Relaxed structures from a DFT study of a Ge dangling bond (backed by two Si and one Ge) near the interface of SiO2 on relaxed Si0.25Ge0.75(001)

They can include metastable forms and reference structures, such as a clean host or a free molecule. Learned potentials proposed many of the starting structures, and made any amorphous part.

A reaction's end (Ge70H5O72Si66, net moment 1 μB), relaxed in HSE06:
213
Lattice="11.2212 0 0 0 11.2212 0 0.0683 0.5976 30.4881" pbc="T T T"
O 10.568 5.577 0.119
O 11.14 0.313 0.372
Ge 6.681 1.173 0.499
Ge 1.674 7.422 0.49
O 5.381 9.297 0.464
O 3.588 11.119 0.455
Si 4.804 4.831 0.729
Si 6.689 6.382 0.744
Si 0.974 1.483 0.81
Si 10.088 10.368 0.833
Si 9.639 4.501 0.903
Si 5.887 8.374 1.722
Si 2.767 0.38 1.82
Ge 5.676 2.936 1.927
Ge 2.911 5.82 1.88
Ge 8.346 0.189 2.032
Ge 0.106 8.644 1.967
Ge 11.062 3.04 2.11
Ge 8.318 5.753 2.34
Ge 4.176 1.611 3.33
Ge 1.465 4.409 3.337
Ge 4.302 7.272 3.288
Ge 7.053 9.822 3.326
Ge 1.587 10.031 3.317
Ge 9.869 7.278 3.43
Ge 9.714 1.6 3.516
Ge 7.014 4.189 3.592
Ge 0.041 0.14 4.744
Si 2.921 8.63 4.747
Ge 5.59 11.31 4.685
Si 2.834 3.011 4.759
Ge 5.572 5.749 4.788
Ge 0.036 5.787 4.779
Si 8.482 8.617 4.83
Si 8.443 2.942 4.991
Ge 1.441 1.599 6.132
Ge 1.478 7.228 6.123
Ge 7.066 7.17 6.142
Ge 6.999 1.488 6.188
Si 4.179 4.368 6.173
Si 9.864 4.384 6.201
Si 4.235 9.979 6.155
Si 9.861 9.986 6.17
Ge 2.851 0.162 7.542
Ge 5.592 2.964 7.549
Ge 5.637 8.598 7.536
Ge 0.033 2.988 7.567
Ge 2.824 5.777 7.562
Ge 8.464 5.768 7.575
Ge 0.032 8.599 7.557
Ge 8.467 11.348 7.579
Ge 4.207 1.584 9.01
Ge 9.844 1.58 8.99
Ge 7.054 4.337 8.98
Ge 1.442 4.364 9.004
Ge 4.225 7.203 8.971
Ge 9.834 7.201 9.003
Ge 1.459 9.977 8.995
Ge 7.057 9.954 8.998
Si 2.847 3 10.398
Si 8.472 2.974 10.377
Ge 11.217 5.745 10.401
Ge 5.612 5.758 10.367
Si 2.86 8.591 10.387
Si 8.438 8.591 10.392
Ge 0.03 11.379 10.407
Ge 5.64 11.379 10.4
Si 9.815 9.964 11.731
Ge 1.467 1.61 11.795
Ge 7.085 1.604 11.781
Si 9.82 4.332 11.771
Si 4.216 4.375 11.758
Ge 1.454 7.164 11.753
Ge 7.027 7.185 11.764
Si 4.24 9.965 11.753
Ge 5.659 3.061 13.149
Ge 8.419 5.725 13.134
Ge 11.185 8.55 13.087
Ge 11.242 3.011 13.207
Ge 2.83 5.724 13.195
Ge 5.584 8.575 13.188
Ge 2.911 11.386 13.152
Ge 8.492 11.369 13.167
Ge 1.403 9.961 14.432
Ge 9.828 7.094 14.539
Ge 4.337 1.612 14.575
Ge 9.842 1.601 14.623
Ge 4.139 7.191 14.641
Ge 7.1 9.919 14.562
Ge 1.449 4.349 14.709
Ge 6.997 4.462 14.675
Si 8.51 8.53 15.926
Si 2.665 8.59 15.94
Ge 0.086 11.357 15.945
Si 2.882 2.885 16.029
Si 8.431 3.022 15.971
Ge 5.79 11.386 15.974
Ge 11.232 5.817 16.106
Ge 5.568 5.917 16.14
Ge 3.788 10.405 16.985
Si 2.045 0.884 17.103
Si 10.313 9.52 17.097
Si 0.813 7.821 17.246
Si 7.228 1.567 17.339
Si 4.261 4.294 17.377
Si 7.062 7.389 17.423
Ge 9.911 4.203 17.465
H 10.93 3.158 17.944
O 8.424 0.921 18.291
O 7.757 6.278 18.372
Si 5.535 2.654 18.532
O 3.296 5.072 18.498
O 6.488 8.544 18.455
O 9.893 9.956 18.632
O 1.842 0.87 18.756
O 4.359 1.576 18.927
O 0.965 7.646 18.889
Si 8.871 5.471 19.212
H 2.856 9.688 19.444
Si 9.013 11.091 19.372
Si 2.942 1.582 19.706
O 0.894 5.178 19.665
H 2.27 9.339 19.746
Si 2.401 4.628 19.773
O 9.928 6.548 19.816
O 2.349 3.05 19.908
O 6.155 3.146 19.943
Si 6.653 9.166 19.944
Si 0.306 6.653 19.98
O 7.711 10.38 20.024
O 9.974 0.615 20.465
O 8.126 4.769 20.472
O 5.211 9.703 20.48
Si 6.687 4.238 20.983
O 7.15 8.018 20.991
O 5.585 5.416 21.053
O 3.212 0.954 21.151
O 2.986 5.178 21.159
O 4.012 7.531 21.309
O 0.668 7.134 21.474
Si 4.24 5.991 21.722
Si 4.449 9.02 21.749
Si 10.581 11.479 21.936
O 10.089 9.966 22.171
O 0.971 11.47 22.169
O 3.168 9.843 22.263
O 6.853 3.489 22.388
Si 2.577 11.354 22.375
Si 6.957 8.009 22.601
O 5.584 8.833 22.917
O 9.932 1.255 23.022
Si 0.521 6.9 23.062
O 6.895 6.498 23.157
O 4.229 5.816 23.328
O 11.032 5.49 23.388
O 8.185 8.673 23.357
Si 9.696 9.149 23.492
O 10.784 8.006 23.714
O 3.096 0.695 23.8
O 1.947 6.992 23.795
Si 6.585 3.056 23.912
O 5.215 2.231 24.071
O 7.742 2.022 24.347
Si 9.351 1.962 24.35
O 9.884 3.461 24.373
Si 3.218 6.304 24.495
Si 10.146 5.005 24.648
Si 7.179 5.935 24.652
O 6.579 4.431 24.787
O 8.778 5.844 24.822
O 9.684 10.067 24.783
Si 4.091 1.396 24.87
O 2.801 5.023 25.365
O 3.943 7.391 25.439
O 9.82 1.216 25.707
O 3.21 2.455 25.699
O 6.535 6.997 25.704
O 4.752 11.584 25.944
O 10.971 5.173 26.017
Si 10.233 10.908 26.002
O 0.624 10.778 26.117
Si 3.228 3.887 26.418
Si 5.2 7.601 26.434
O 5.227 9.167 26.861
O 4.66 4.205 27.084
Si 4.513 10.588 27.214
O 9.588 10.3 27.356
O 2.909 10.436 27.379
Si 1.429 11.031 27.503
O 2.193 3.847 27.63
Si 10.732 5.086 27.602
O 1.332 1.383 27.805
O 5.022 6.725 27.783
O 9.231 5.588 27.961
O 10.947 3.561 28.143
Si 5.245 5.18 28.223
O 0.582 6.094 28.291
Si 1.179 2.869 28.387
O 6.804 4.768 28.35
Si 10.306 9.758 28.697
O 0.641 10.237 28.673
O 5.043 11.165 28.652
O 10.351 8.161 28.87
Si 8.074 5.439 29.076
Si 0.178 7.085 29.51
H 7.438 2.322 29.743
O 4.525 4.998 29.657
O 7.537 6.834 29.75
O 1.556 2.835 29.948
O 9.502 10.391 29.939
O 8.673 4.484 30.259
Si 5.105 11.336 30.289
H 2.746 9.038 30.441

A reaction's end (Ge70H5O72Si66, net moment 1 μB), relaxed in HSE06:
213
Lattice="11.2212 0 0 0 11.2212 0 0.0683 0.5976 30.4881" pbc="T T T"
O 10.571 5.573 0.115
O 11.147 0.312 0.37
Ge 6.688 1.171 0.495
Ge 1.676 7.42 0.485
O 5.388 9.297 0.457
O 3.594 11.119 0.455
Si 4.806 4.827 0.726
Si 6.691 6.381 0.741
Si 0.981 1.482 0.806
Si 10.095 10.368 0.835
Si 9.64 4.499 0.9
Si 5.892 8.374 1.716
Si 2.774 0.381 1.819
Ge 5.685 2.935 1.924
Ge 2.916 5.82 1.877
Ge 8.352 0.19 2.031
Ge 0.115 8.644 1.967
Ge 11.068 3.041 2.104
Ge 8.322 5.755 2.337
Ge 4.184 1.612 3.328
Ge 1.47 4.41 3.333
Ge 4.308 7.273 3.283
Ge 7.058 9.822 3.323
Ge 1.596 10.032 3.316
Ge 9.875 7.279 3.427
Ge 9.721 1.602 3.513
Ge 7.021 4.189 3.589
Ge 0.049 0.143 4.74
Si 2.931 8.632 4.746
Ge 5.598 11.311 4.683
Si 2.842 3.014 4.755
Ge 0.044 5.788 4.777
Ge 5.58 5.752 4.783
Si 8.49 8.619 4.826
Si 8.452 2.945 4.989
Ge 1.449 1.602 6.128
Ge 1.487 7.231 6.12
Ge 7.074 7.172 6.138
Ge 7.008 1.491 6.186
Si 4.188 4.373 6.168
Si 9.873 4.386 6.201
Si 4.245 9.982 6.156
Si 9.87 9.989 6.165
Ge 2.859 0.167 7.541
Ge 5.602 2.971 7.544
Ge 5.651 8.601 7.535
Ge 0.045 2.99 7.566
Ge 2.835 5.781 7.559
Ge 8.472 5.772 7.572
Ge 0.041 8.604 7.553
Ge 8.479 11.351 7.577
Ge 4.217 1.592 9.004
Ge 9.856 1.582 8.989
Ge 7.063 4.341 8.978
Ge 1.454 4.367 9.002
Ge 4.237 7.207 8.969
Ge 9.843 7.207 8.997
Ge 1.467 9.983 8.994
Ge 7.074 9.957 8.998
Si 2.861 3.006 10.4
Si 8.485 2.978 10.374
Ge 11.225 5.748 10.391
Ge 5.624 5.765 10.367
Si 2.87 8.597 10.382
Si 8.457 8.595 10.397
Ge 0.041 11.383 10.413
Ge 5.654 11.39 10.387
Ge 1.462 7.164 11.74
Si 4.254 9.978 11.735
Si 9.834 9.97 11.747
Ge 1.472 1.621 11.799
Ge 7.097 1.607 11.774
Si 9.831 4.34 11.766
Si 4.229 4.383 11.761
Ge 7.044 7.189 11.763
Ge 5.682 3.072 13.143
Ge 8.435 5.729 13.136
Ge 11.213 8.539 13.102
Ge 2.942 11.397 13.149
Ge 0.029 3.026 13.211
Ge 2.829 5.73 13.189
Ge 5.6 8.596 13.167
Ge 8.496 11.374 13.172
Ge 1.415 9.988 14.417
Ge 4.364 1.633 14.562
Ge 9.844 1.615 14.618
Ge 9.84 7.093 14.552
Ge 4.147 7.214 14.594
Ge 7.094 9.934 14.568
Ge 1.451 4.367 14.72
Ge 7.019 4.463 14.678
Si 8.509 8.535 15.919
Ge 0.093 11.363 15.93
Si 2.894 2.892 16.014
Si 8.442 3.027 15.986
Ge 5.776 11.396 15.98
Ge 11.241 5.834 16.141
Ge 5.571 5.93 16.105
Si 2.973 8.302 16.413
Ge 3.79 10.438 17.036
Si 2.044 0.892 17.085
Si 10.305 9.54 17.083
Si 7.216 1.573 17.34
Si 0.804 7.863 17.279
Si 4.266 4.311 17.36
Si 7.062 7.386 17.415
Ge 9.918 4.212 17.487
H 3.675 7.497 17.486
H 10.94 3.169 17.968
O 8.401 0.928 18.306
O 7.752 6.268 18.362
Si 5.537 2.692 18.522
O 3.293 5.027 18.509
O 6.504 8.541 18.453
H 4.036 10.249 18.534
O 9.884 9.974 18.616
O 1.84 0.849 18.74
O 4.319 1.673 18.936
O 0.931 7.745 18.934
Si 8.872 5.492 19.225
Si 9.002 11.094 19.375
Si 2.898 1.61 19.701
O 0.894 5.248 19.651
Si 2.368 4.623 19.773
O 9.917 6.586 19.818
O 2.223 3.046 19.904
O 6.185 3.177 19.922
Si 6.659 9.152 19.946
Si 0.294 6.712 19.996
O 7.713 10.368 20.034
O 9.965 0.61 20.47
O 8.13 4.806 20.496
O 5.216 9.684 20.482
Si 6.69 4.257 20.987
O 7.146 8.004 20.997
O 3.187 0.977 21.142
O 5.577 5.424 21.06
O 2.982 5.132 21.164
O 3.97 7.516 21.27
O 0.65 7.155 21.501
Si 4.217 5.984 21.71
Si 4.426 8.995 21.725
Si 10.568 11.471 21.94
O 3.139 9.837 22.195
O 10.073 9.959 22.181
O 0.957 11.464 22.168
O 6.847 3.488 22.383
Si 2.565 11.35 22.354
Si 6.937 7.996 22.604
O 5.541 8.789 22.909
O 9.923 1.246 23.028
Si 0.495 6.908 23.084
O 6.902 6.486 23.161
O 4.209 5.844 23.319
O 11.015 5.49 23.395
O 8.146 8.692 23.364
Si 9.663 9.151 23.502
O 10.741 8 23.738
O 3.1 0.666 23.785
O 1.919 7.002 23.822
Si 6.576 3.048 23.904
O 5.208 2.216 24.055
O 7.733 2.018 24.345
Si 9.342 1.957 24.353
O 9.877 3.454 24.372
Si 3.202 6.311 24.498
Si 10.135 4.997 24.655
Si 7.168 5.923 24.658
O 6.561 4.421 24.785
O 8.765 5.829 24.844
O 9.655 10.073 24.791
Si 4.086 1.381 24.856
O 2.803 5.014 25.354
O 3.926 7.39 25.45
O 9.81 1.218 25.715
O 3.207 2.445 25.682
O 6.518 6.986 25.705
O 4.748 11.574 25.935
O 10.969 5.16 26.019
Si 10.22 10.908 26.007
O 0.611 10.77 26.114
Si 3.226 3.876 26.406
Si 5.189 7.594 26.439
O 5.222 9.16 26.865
O 4.655 4.194 27.082
Si 4.508 10.584 27.209
O 9.58 10.302 27.364
O 2.903 10.432 27.371
Si 1.422 11.024 27.497
O 2.188 3.837 27.616
Si 10.731 5.08 27.604
O 1.324 1.376 27.799
O 5.013 6.716 27.786
O 9.23 5.582 27.962
O 10.946 3.557 28.151
Si 5.24 5.17 28.221
O 6.801 4.764 28.347
O 0.582 6.091 28.288
Si 1.179 2.862 28.382
O 5.037 11.165 28.647
Si 10.303 9.754 28.7
O 0.639 10.23 28.671
O 10.348 8.157 28.869
Si 8.072 5.435 29.074
Si 0.178 7.082 29.506
H 7.451 2.313 29.739
O 4.525 4.986 29.658
O 7.536 6.832 29.746
O 1.566 2.827 29.941
O 9.504 10.386 29.945
O 8.669 4.482 30.259
Si 5.108 11.335 30.283
H 2.748 9.033 30.429
